Crystal record: CaAgInSe3 (Cm)

This crystal was modelled from MgAgInSe3 (Cm; itself a constructed crystal) by replacing Mg by Ca.

How was it computed?
We optimised the atoms and lattice with plane-wave HSE06 in our DFT code, keeping the symmetry. For comparison we relaxed it with r2SCAN (our DFT code) and the machine-learned potential MACE-MPA-0.

Computing times, on virtual CPUs of a shared AMD EPYC server
Method | k-points | One run
HSE06 (our DFT code) | 10×7×10 | 2.2 min on 16 CPUs
HSE06 (VASP) | 4×3×4 | not given
r2SCAN (our DFT code) | 10×7×10 | 4 min on 2 CPUs
TASK (VASP) | 10×7×10 | not given
PBE0 (our DFT code) | 5×4×5 | 2.4 min on 2 CPUs
MACE-MPA-0 | n/a | under 1 s on 1 CPU
One run is the wall time to compute the 6-atom cell from scratch, at fixed geometry with those k-points, plus any analysis of its bands, orbitals and charges, which differs between methods. Semilocal runs correct the energies, forces and stresses of HSE06 (VASP) for a coarse k-mesh, and a single run's time leaves them out.

What does the calculation predict?
Property | Method and value
Band gap (eV) | HSE06 gives 1.29, r2SCAN gives 0.76
Formation energy (eV/atom) | HSE06 gives −0.986, r2SCAN gives −1.000, MACE-MPA-0 gives −0.855
Volume per atom (Å³) | HSE06 gives 30.69, r2SCAN gives 30.44, MACE-MPA-0 gives 31.34
Harmonic-mean electron mass (m_e) | r2SCAN gives 0.186

In HSE06 the gap is nearly direct; the valence edge is mainly Se p and Ag d; the conduction edge is mainly In s and Se s. PBE0 typically makes a semiconductor's gap 0.5 eV too wide. The hybrid PBE0 in our DFT code disagrees on the band gap, giving 1.93 eV. Local-orbital LDA in the program GPAW disagrees on the band gap, giving 0.21 eV.

What is known of its stability?
At 0 K, MACE-MPA-0 finds almost no stiffness against one strain.

Where are the atoms?
data_CaAgInSe3
_symmetry_space_group_name_H-M 'Cm'
_symmetry_Int_Tables_number 8
_cell_length_a 14.699
_cell_length_b 4.386
_cell_length_c 6.321
_cell_angle_alpha 90
_cell_angle_beta 115.33
_cell_angle_gamma 90
loop_
_atom_site_label
_atom_site_fract_x
_atom_site_fract_y
_atom_site_fract_z
Ca1 0.336 0 0.3309
Se1 0.1611 0 0.8824
Se2 0.5108 0 0.2505
Se3 0.8331 0 0.6082
Ag1 0.0054 0 0.0101
In1 0.6646 0 0.6432